Relaxed surfaces of Y7In3N2 (Cmmm)

Miller indices refer to the conventional cell with roughly a = 4.9 Å, b = 24.4 Å, c = 4.8 Å. A slab's termination, or an adsorbate's site, needn't be the most stable one. Unless it was free, the lattice is the bulk crystal's, which may come from another functional.

A (010) slab (3 In, 2 N and 7 Y atoms), relaxed in RPBE:
12
Lattice="4.7779 0 0 0 4.8957 0 0 0 25.0791" pbc="T T F"
Y 0 0 7.683
In 2.389 2.448 7.857
N 0 0 10.059
Y 2.389 0 10.075
Y 0 2.448 10.083
Y 0 0 12.54
In 2.389 2.448 12.54
N 0 0 15.02
Y 2.389 0 15.004
Y 0 2.448 14.996
In 2.389 2.448 17.222
Y 0 0 17.396

A (010) slab with N added as an adsorbate (6 In, 5 N and 14 Y atoms), relaxed in RPBE with the first 14 atoms held:
25
Lattice="4.7779 4.8957 0 -4.7779 4.8957 0 0 0 25.0791" pbc="T T F"
Y 0 0 6.433
Y 0 4.896 6.433
In -2.389 2.448 6.607
In 2.389 2.448 6.607
N 0 0 8.809
Y 0 2.448 8.833
Y -2.389 4.896 8.825
N 0 4.896 8.809
Y 2.389 4.896 8.825
Y 0 7.344 8.833
Y 0 0 11.29
In -2.389 2.448 11.29
In 2.389 2.448 11.29
Y 0 4.896 11.29
Y -2.39 4.897 13.705
Y 2.388 4.894 13.705
Y -0.002 2.448 13.765
N -0.001 4.905 13.782
Y 0 7.344 13.789
N -0.001 9.782 13.782
In -2.262 7.344 16.012
In 2.255 7.344 16.009
N -0.004 2.448 16.108
Y -0.003 0.229 16.214
Y -0.003 4.666 16.214

A (010) slab with N added as an adsorbate (6 In, 5 N and 14 Y atoms), relaxed in RPBE with the first 14 atoms held:
25
Lattice="4.7779 4.8957 0 -4.7779 4.8957 0 0 0 25.0791" pbc="T T F"
Y 0 0 6.433
Y 0 4.896 6.433
In -2.389 2.448 6.607
In 2.389 2.448 6.607
N 0 0 8.809
Y 0 2.448 8.833
Y -2.389 4.896 8.825
N 0 4.896 8.809
Y 2.389 4.896 8.825
Y 0 7.344 8.833
Y 0 0 11.29
In -2.389 2.448 11.29
In 2.389 2.448 11.29
Y 0 4.896 11.29
Y -0.007 2.446 13.695
Y 0.007 7.342 13.695
Y -2.389 4.899 13.781
N 0.01 4.892 13.768
Y 2.389 4.892 13.802
N 4.769 4.893 13.768
In 2.39 2.56 15.972
In 2.389 7.215 16.001
N -2.388 4.898 16.118
Y -4.588 4.889 16.216
Y -0.188 4.888 16.216

A (010) slab (3 In, 2 N and 7 Y atoms), relaxed in r2SCAN:
12
Lattice="4.7212 0 0 0 4.8401 0 0 0 25.009" pbc="T T F"
Y 0 0 7.668
In 2.361 2.42 7.886
N 0 0 10.055
Y 2.361 0 10.061
Y 0 2.42 10.072
Y 0 0 12.504
In 2.361 2.42 12.504
Y 2.361 0 14.948
Y 0 2.42 14.937
N 0 0 14.954
In 2.361 2.42 17.123
Y 0 0 17.341
